Relaxed structures: CsLiCdS2

In CsLiCdS2, every Li atom was replaced by Na or K. Each began in the structure of CsLiCdS2, and the atoms and the lattice relaxed within its symmetry.

CsLiCdS2 (P3m1), relaxed in PBEsol (VASP):
{"group": "P3m1", "cell": {"a": 4.21, "c": 8.251}, "sites": [["Cd", "1c", "2/3", "1/3", 0.5862], ["Cs", "1a", 0, 0, 0.9988], ["Li", "1b", "1/3", "2/3", 0.3547], ["S", "1b", "1/3", "2/3", 0.6917], ["S", "1c", "2/3", "1/3", 0.285]]}

CsLiCdS2 (P3m1), relaxed in WC (Quantum ESPRESSO):
{"group": "P3m1", "cell": {"a": 4.211, "c": 8.241}, "sites": [["Cd", "1c", "2/3", "1/3", 0.5864], ["Cs", "1a", 0, 0, 0.9986], ["Li", "1b", "1/3", "2/3", 0.3545], ["S", "1b", "1/3", "2/3", 0.6925], ["S", "1c", "2/3", "1/3", 0.2844]]}

CsLiCdS2 (P3m1), relaxed in MS2 (GPAW):
{"group": "P3m1", "cell": {"a": 4.239, "c": 8.365}, "sites": [["Cd", "1c", "2/3", "1/3", 0.5858], ["Cs", "1a", 0, 0, 0.999], ["Li", "1b", "1/3", "2/3", 0.3547], ["S", "1b", "1/3", "2/3", 0.6891], ["S", "1c", "2/3", "1/3", 0.2878]]}

CsNaCdS2 (P3m1), relaxed in PBEsol (VASP):
{"group": "P3m1", "cell": {"a": 4.432, "c": 8.152}, "sites": [["Cd", "1c", "2/3", "1/3", 0.5903], ["Cs", "1a", 0, 0, 0.9958], ["Na", "1b", "1/3", "2/3", 0.3533], ["S", "1b", "1/3", "2/3", 0.6962], ["S", "1c", "2/3", "1/3", 0.2808]]}

CsNaCdS2 (P3m1), relaxed in WC (Quantum ESPRESSO):
{"group": "P3m1", "cell": {"a": 4.435, "c": 8.138}, "sites": [["Cd", "1c", "2/3", "1/3", 0.5908], ["Cs", "1a", 0, 0, 0.9956], ["Na", "1b", "1/3", "2/3", 0.3527], ["S", "1b", "1/3", "2/3", 0.6969], ["S", "1c", "2/3", "1/3", 0.2803]]}

CsNaCdS2 (P3m1), relaxed in MS2 (GPAW):
{"group": "P3m1", "cell": {"a": 4.458, "c": 8.267}, "sites": [["Cd", "1c", "2/3", "1/3", 0.5893], ["Cs", "1a", 0, 0, 0.9962], ["Na", "1b", "1/3", "2/3", 0.3546], ["S", "1b", "1/3", "2/3", 0.6927], ["S", "1c", "2/3", "1/3", 0.2836]]}

CsKCdS2 (P3m1), unstable to distortion according to a learned potential, relaxed in PBEsol (VASP):
{"group": "P3m1", "cell": {"a": 4.805, "c": 7.858}, "sites": [["Cd", "1c", "2/3", "1/3", 0.5972], ["Cs", "1a", 0, 0, 0.9884], ["K", "1b", "1/3", "2/3", 0.3381], ["S", "1b", "1/3", "2/3", 0.7139], ["S", "1c", "2/3", "1/3", 0.2787]]}

CsKCdS2 (P3m1), unstable to distortion according to a learned potential, relaxed in MS2 (GPAW):
{"group": "P3m1", "cell": {"a": 4.849, "c": 7.98}, "sites": [["Cd", "1c", "2/3", "1/3", 0.5958], ["Cs", "1a", 0, 0, 0.9884], ["K", "1b", "1/3", "2/3", 0.3391], ["S", "1b", "1/3", "2/3", 0.7114], ["S", "1c", "2/3", "1/3", 0.2816]]}
